Relaxed structures: R-3m RbNdS2(10-14) on Fd-3m C(111)

2 cells of RbNdS2(10-14) on 14 of C(111), with [1-210] along [1-21]; the film is strained by +3.9% and −2.6% in the plane and +0.1% along its normal. The learned potential PET-MAD placed the film on the substrate, for up to three pairs of terminations. DFT then relaxed up to 6 Å on each side of the interface, with the rest of the substrate held and the rest of the film rigid, and the same atoms of each slab alone.

The interface (196 C, 14 H, 12 Nd, 12 Rb and 24 S atoms), relaxed in r2SCAN+rVV10:
258
Lattice="0 4.3586 0 -17.6152 0 0 0 0 46.08" pbc="T T F"
H -16.355 0.726 6.95
H -13.839 0.726 6.95
H -11.322 0.726 6.95
H -8.806 0.726 6.95
H -6.29 0.726 6.95
H -3.773 0.726 6.95
H -1.257 0.726 6.95
H -15.097 2.905 6.95
H -12.581 2.905 6.95
H -10.064 2.905 6.95
H -7.548 2.905 6.95
H -5.031 2.905 6.95
H -2.515 2.905 6.95
H 0.002 2.905 6.95
C -16.357 0.726 8.05
C -13.84 0.726 8.05
C -11.324 0.726 8.05
C -8.807 0.726 8.05
C -6.291 0.726 8.05
C -3.774 0.726 8.05
C -1.258 0.726 8.05
C -15.098 2.905 8.05
C -12.582 2.905 8.05
C -10.065 2.905 8.05
C -7.549 2.905 8.05
C -5.032 2.905 8.05
C -2.516 2.905 8.05
C 0 2.905 8.05
C -15.098 1.452 8.534
C -12.582 1.452 8.534
C -10.065 1.452 8.534
C -7.549 1.452 8.534
C -5.032 1.452 8.534
C -2.516 1.452 8.534
C 0.001 1.452 8.534
C -16.356 3.631 8.534
C -13.84 3.631 8.534
C -11.323 3.631 8.534
C -8.807 3.631 8.534
C -6.29 3.631 8.534
C -3.774 3.631 8.534
C -1.258 3.631 8.534
C -15.099 1.452 10.076
C -12.582 1.452 10.076
C -10.066 1.452 10.076
C -7.549 1.452 10.076
C -5.033 1.452 10.076
C -2.516 1.452 10.076
C 0 1.452 10.076
C -16.357 3.632 10.076
C -13.84 3.632 10.076
C -11.324 3.632 10.076
C -8.808 3.632 10.076
C -6.291 3.632 10.076
C -3.775 3.632 10.076
C -1.258 3.632 10.076
C -15.098 0 10.588
C -12.582 0 10.588
C -10.066 0 10.588
C -7.549 0 10.588
C -5.033 0 10.588
C -2.516 0 10.588
C 0 0 10.588
C -16.357 2.179 10.588
C -13.84 2.179 10.588
C -11.324 2.179 10.588
C -8.807 2.179 10.588
C -6.291 2.179 10.588
C -3.774 2.179 10.588
C -1.258 2.179 10.588
C -15.099 0 12.126
C -12.582 0 12.126
C -10.066 0 12.126
C -7.549 0 12.126
C -5.033 0 12.126
C -2.517 0 12.126
C 0 0 12.126
C -16.357 2.179 12.126
C -13.841 2.179 12.126
C -11.324 2.179 12.126
C -8.808 2.179 12.126
C -6.291 2.179 12.126
C -3.775 2.179 12.126
C -1.258 2.179 12.126
C -16.357 0.726 12.639
C -13.841 0.726 12.639
C -11.324 0.726 12.639
C -8.808 0.726 12.639
C -6.291 0.726 12.639
C -3.775 0.726 12.639
C -1.258 0.726 12.639
C -15.099 2.906 12.639
C -12.582 2.906 12.639
C -10.066 2.906 12.639
C -7.549 2.906 12.639
C -5.033 2.906 12.639
C -2.517 2.906 12.639
C 0 2.906 12.639
C -16.357 0.726 14.18
C -13.841 0.726 14.18
C -11.324 0.726 14.18
C -8.808 0.726 14.18
C -6.291 0.726 14.18
C -3.775 0.726 14.18
C -1.258 0.726 14.18
C -15.099 2.906 14.18
C -12.582 2.906 14.18
C -10.066 2.906 14.18
C -7.549 2.906 14.18
C -5.033 2.906 14.18
C -2.517 2.906 14.18
C 0 2.906 14.18
C -15.099 1.453 14.694
C -12.582 1.453 14.694
C -10.066 1.453 14.694
C -7.549 1.453 14.694
C -5.033 1.453 14.694
C -2.517 1.453 14.694
C 0 1.453 14.694
C -16.357 3.632 14.694
C -13.841 3.632 14.694
C -11.324 3.632 14.694
C -8.808 3.632 14.694
C -6.291 3.632 14.694
C -3.775 3.632 14.694
C -1.258 3.632 14.694
C -15.099 1.453 16.235
C -12.582 1.453 16.235
C -10.066 1.453 16.235
C -7.549 1.453 16.235
C -5.033 1.453 16.235
C -2.517 1.453 16.235
C 0 1.453 16.235
C -16.357 3.632 16.235
C -13.841 3.632 16.235
C -11.324 3.632 16.235
C -8.808 3.632 16.235
C -6.291 3.632 16.235
C -3.775 3.632 16.235
C -1.258 3.632 16.235
C -15.099 0 16.749
C -12.582 0 16.749
C -10.066 0 16.749
C -7.549 0 16.749
C -5.033 0 16.749
C -2.517 0 16.749
C 0 0 16.749
C -16.357 2.179 16.749
C -13.841 2.179 16.749
C -11.324 2.179 16.749
C -8.808 2.179 16.749
C -6.291 2.179 16.749
C -3.775 2.179 16.749
C -1.258 2.179 16.749
C -15.098 0.004 18.305
C -12.577 0 18.288
C -10.063 0.005 18.31
C -5.033 0.003 18.291
C -0.001 0.001 18.32
C -16.356 2.18 18.311
C -13.841 2.177 18.291
C -11.328 2.182 18.296
C -8.803 2.178 18.307
C -6.292 2.174 18.288
C -3.776 2.176 18.289
C -1.258 2.181 18.308
C -7.55 4.355 18.297
C -2.517 4.354 18.301
C -16.355 0.732 18.803
C -13.832 0.728 18.791
C -11.325 0.735 18.792
C -8.798 0.73 18.807
C -6.295 0.727 18.792
C -3.774 0.728 18.793
C -1.263 0.729 18.803
C -15.096 2.905 18.794
C -12.584 2.902 18.791
C -10.069 2.908 18.785
C -7.545 2.896 18.8
C -5.035 2.901 18.764
C -2.522 2.896 18.8
C -0.002 2.902 18.8
C -13.833 0.72 20.371
C -11.301 0.718 20.382
C -8.806 0.711 20.433
C -6.281 0.722 20.374
C -3.798 0.722 20.361
C -15.093 2.906 20.414
C -12.567 2.907 20.376
C -7.542 2.903 20.405
C -5.036 2.9 20.356
C -2.531 2.909 20.416
C -16.351 0.724 20.472
C -1.255 0.718 20.461
C -17.608 2.902 20.499
C -10.052 2.889 20.504
C -11.314 3.623 20.724
C -1.267 3.622 20.73
C -17.611 1.449 20.769
C -10.054 1.438 20.801
C -15.081 1.454 20.755
C -5.041 1.462 20.775
C -13.815 3.634 20.788
C -8.79 3.617 20.766
C -6.286 3.631 20.777
C -3.793 3.634 20.78
C -12.566 1.446 20.881
C -7.528 1.437 20.903
C -2.561 1.44 20.916
C -16.336 3.633 20.908
S -12.577 1.429 22.738
S -7.35 1.405 22.816
S -2.892 1.39 22.779
Nd -5.103 3.303 22.898
Nd -14.663 3.505 23.066
Rb -9.988 3.586 23.309
Rb -0.776 3.548 23.489
S -16.3 1.352 23.666
S -5.298 3.516 25.872
S -14.043 3.543 26.01
Rb -11.613 1.367 26.134
Rb -2.666 1.353 26.204
Nd -7.123 1.341 26.293
Nd -15.898 1.358 26.336
S -8.992 3.528 26.485
S -0.229 3.538 26.599
S -15.898 1.323 29.12
S -7.091 1.323 29.12
Nd -9.007 3.549 29.342
Nd -0.2 3.549 29.342
Rb -13.414 3.555 29.345
Rb -4.606 3.555 29.345
S -10.928 1.424 29.568
S -2.12 1.424 29.568
S -8.986 3.502 32.193
S -0.178 3.502 32.193
Rb -15.309 1.375 32.417
Nd -10.903 1.37 32.415
Rb -6.502 1.375 32.417
Nd -2.095 1.37 32.415
S -12.823 3.603 32.64
S -4.016 3.603 32.64
S -10.955 1.39 35.343
S -2.147 1.39 35.343
Rb -17.299 3.568 35.537
Rb -8.492 3.568 35.537
Nd -12.841 3.569 35.558
Nd -4.033 3.569 35.558
S -14.803 1.391 35.705
S -5.995 1.391 35.705
S -12.999 3.573 38.43
S -4.192 3.573 38.43
Nd -14.967 1.393 38.491
Nd -6.16 1.393 38.491
Rb -10.473 1.393 38.799
Rb -1.665 1.393 38.799
S -16.733 3.571 38.805
S -7.926 3.571 38.805

The slab of Fd-3m C(111) alone (196 C and 14 H atoms), relaxed in r2SCAN+rVV10:
210
Lattice="0 4.3586 0 -17.6152 0 0 0 0 28" pbc="T T F"
H -16.355 0.726 7.018
H -13.839 0.726 7.018
H -11.322 0.726 7.018
H -8.806 0.726 7.018
H -6.29 0.726 7.018
H -3.773 0.726 7.018
H -1.257 0.726 7.018
H -15.097 2.905 7.018
H -12.581 2.905 7.018
H -10.064 2.905 7.018
H -7.548 2.905 7.018
H -5.031 2.905 7.018
H -2.515 2.905 7.018
H 0.002 2.905 7.018
C -16.357 0.726 8.118
C -13.84 0.726 8.118
C -11.324 0.726 8.118
C -8.807 0.726 8.118
C -6.291 0.726 8.118
C -3.774 0.726 8.118
C -1.258 0.726 8.118
C -15.098 2.905 8.118
C -12.582 2.905 8.118
C -10.065 2.905 8.118
C -7.549 2.905 8.118
C -5.032 2.905 8.118
C -2.516 2.905 8.118
C 0 2.905 8.118
C -15.098 1.452 8.602
C -12.582 1.452 8.602
C -10.065 1.452 8.602
C -7.549 1.452 8.602
C -5.032 1.452 8.602
C -2.516 1.452 8.602
C 0.001 1.452 8.602
C -16.356 3.631 8.602
C -13.84 3.631 8.602
C -11.323 3.631 8.602
C -8.807 3.631 8.602
C -6.29 3.631 8.602
C -3.774 3.631 8.602
C -1.258 3.631 8.602
C -15.099 1.452 10.144
C -12.582 1.452 10.144
C -10.066 1.452 10.144
C -7.549 1.452 10.144
C -5.033 1.452 10.144
C -2.516 1.452 10.144
C 0 1.452 10.144
C -16.357 3.632 10.144
C -13.84 3.632 10.144
C -11.324 3.632 10.144
C -8.808 3.632 10.144
C -6.291 3.632 10.144
C -3.775 3.632 10.144
C -1.258 3.632 10.144
C -15.098 0 10.656
C -12.582 0 10.656
C -10.066 0 10.656
C -7.549 0 10.656
C -5.033 0 10.656
C -2.516 0 10.656
C 0 0 10.656
C -16.357 2.179 10.656
C -13.84 2.179 10.656
C -11.324 2.179 10.656
C -8.807 2.179 10.656
C -6.291 2.179 10.656
C -3.774 2.179 10.656
C -1.258 2.179 10.656
C -15.099 0 12.194
C -12.582 0 12.194
C -10.066 0 12.194
C -7.549 0 12.194
C -5.033 0 12.194
C -2.517 0 12.194
C 0 0 12.194
C -16.357 2.179 12.194
C -13.841 2.179 12.194
C -11.324 2.179 12.194
C -8.808 2.179 12.194
C -6.291 2.179 12.194
C -3.775 2.179 12.194
C -1.258 2.179 12.194
C -16.357 0.726 12.708
C -13.841 0.726 12.708
C -11.324 0.726 12.708
C -8.808 0.726 12.708
C -6.291 0.726 12.708
C -3.775 0.726 12.708
C -1.258 0.726 12.708
C -15.099 2.906 12.708
C -12.582 2.906 12.708
C -10.066 2.906 12.708
C -7.549 2.906 12.708
C -5.033 2.906 12.708
C -2.517 2.906 12.708
C 0 2.906 12.708
C -16.357 0.726 14.249
C -13.841 0.726 14.249
C -11.324 0.726 14.249
C -8.808 0.726 14.249
C -6.291 0.726 14.249
C -3.775 0.726 14.249
C -1.258 0.726 14.249
C -15.099 2.906 14.249
C -12.582 2.906 14.249
C -10.066 2.906 14.249
C -7.549 2.906 14.249
C -5.033 2.906 14.249
C -2.517 2.906 14.249
C 0 2.906 14.249
C -15.099 1.453 14.762
C -12.582 1.453 14.762
C -10.066 1.453 14.762
C -7.549 1.453 14.762
C -5.033 1.453 14.762
C -2.517 1.453 14.762
C 0 1.453 14.762
C -16.357 3.632 14.762
C -13.841 3.632 14.762
C -11.324 3.632 14.762
C -8.808 3.632 14.762
C -6.291 3.632 14.762
C -3.775 3.632 14.762
C -1.258 3.632 14.762
C -15.099 1.453 16.303
C -12.582 1.453 16.303
C -10.066 1.453 16.303
C -7.549 1.453 16.303
C -5.033 1.453 16.303
C -2.517 1.453 16.303
C 0 1.453 16.303
C -16.357 3.632 16.303
C -13.841 3.632 16.303
C -11.324 3.632 16.303
C -8.808 3.632 16.303
C -6.291 3.632 16.303
C -3.775 3.632 16.303
C -1.258 3.632 16.303
C -15.099 0 16.817
C -12.582 0 16.817
C -10.066 0 16.817
C -7.549 0 16.817
C -5.033 0 16.817
C -2.517 0 16.817
C 0 0 16.817
C -16.357 2.179 16.817
C -13.841 2.179 16.817
C -11.324 2.179 16.817
C -8.808 2.179 16.817
C -6.291 2.179 16.817
C -3.775 2.179 16.817
C -1.258 2.179 16.817
C -12.582 0.001 18.374
C -10.065 0.003 18.373
C -16.358 2.179 18.374
C -13.838 2.179 18.373
C -11.323 2.182 18.373
C -8.81 2.176 18.374
C -6.289 2.181 18.374
C -3.775 2.174 18.373
C -1.258 2.174 18.374
C -15.099 4.356 18.373
C -7.546 4.354 18.374
C -5.035 4.357 18.373
C -2.516 4.352 18.374
C 0.002 4.357 18.373
C -16.356 0.725 18.855
C -13.842 0.725 18.855
C -11.324 0.728 18.855
C -8.804 0.723 18.858
C -6.292 0.727 18.857
C -3.774 0.72 18.856
C -1.258 0.72 18.856
C -15.098 2.902 18.856
C -12.582 2.906 18.856
C -10.064 2.908 18.856
C -7.551 2.901 18.856
C -5.03 2.904 18.857
C -2.517 2.899 18.858
C -0.002 2.903 18.855
C -16.355 0.718 20.543
C -13.836 0.715 20.545
C -11.32 0.716 20.541
C -8.805 0.719 20.545
C -6.289 0.722 20.542
C -3.773 0.722 20.545
C -1.256 0.722 20.545
C -15.096 2.895 20.545
C -12.578 2.895 20.544
C -10.063 2.897 20.544
C -7.547 2.9 20.543
C -5.031 2.902 20.544
C -2.514 2.901 20.546
C 0.001 2.9 20.544
C -17.611 1.446 20.812
C -15.095 1.44 20.813
C -12.578 1.441 20.812
C -10.064 1.443 20.811
C -7.548 1.446 20.81
C -5.032 1.448 20.81
C -2.514 1.447 20.812
C -16.354 3.622 20.812
C -13.837 3.619 20.813
C -11.321 3.622 20.812
C -8.805 3.623 20.811
C -6.29 3.627 20.809
C -3.772 3.627 20.812
C -1.256 3.626 20.813

The strained slab of R-3m RbNdS2(10-14) alone (12 Nd, 12 Rb and 24 S atoms), relaxed in r2SCAN+rVV10:
48
Lattice="0 4.3586 0 -17.6152 0 0 0 0 30.24" pbc="T T F"
Rb -9.664 3.6 7.236
Rb -0.857 3.6 7.239
S -12.256 1.421 7.284
S -3.449 1.421 7.284
S -15.939 1.42 7.664
S -7.132 1.42 7.664
Nd -13.999 3.6 7.654
Nd -5.191 3.6 7.654
S -14.138 3.599 10.367
S -5.331 3.599 10.367
Nd -16.072 1.419 10.495
Rb -11.599 1.423 10.518
Nd -7.265 1.419 10.495
Rb -2.791 1.423 10.517
S -9.118 3.599 10.714
S -0.31 3.599 10.713
S -16.027 1.388 13.362
S -7.219 1.388 13.362
Rb -13.543 3.619 13.587
Nd -9.136 3.614 13.584
Rb -4.735 3.619 13.587
Nd -0.328 3.614 13.584
S -11.056 1.489 13.81
S -2.249 1.489 13.81
S -9.114 3.567 16.435
S -0.307 3.567 16.435
Rb -15.438 1.44 16.66
Nd -11.031 1.435 16.657
Rb -6.63 1.44 16.66
Nd -2.224 1.435 16.657
S -12.952 3.668 16.882
S -4.144 3.668 16.882
S -11.084 1.455 19.585
S -2.276 1.455 19.585
Rb -17.428 3.633 19.779
Nd -12.969 3.634 19.801
Rb -8.62 3.633 19.779
Nd -4.161 3.634 19.801
S -14.931 1.455 19.947
S -6.124 1.455 19.947
Nd -15.096 1.457 22.733
Nd -6.288 1.457 22.733
S -13.128 3.638 22.672
S -4.32 3.638 22.672
Rb -10.601 1.457 23.041
Rb -1.794 1.457 23.041
S -16.862 3.635 23.047
S -8.054 3.635 23.047
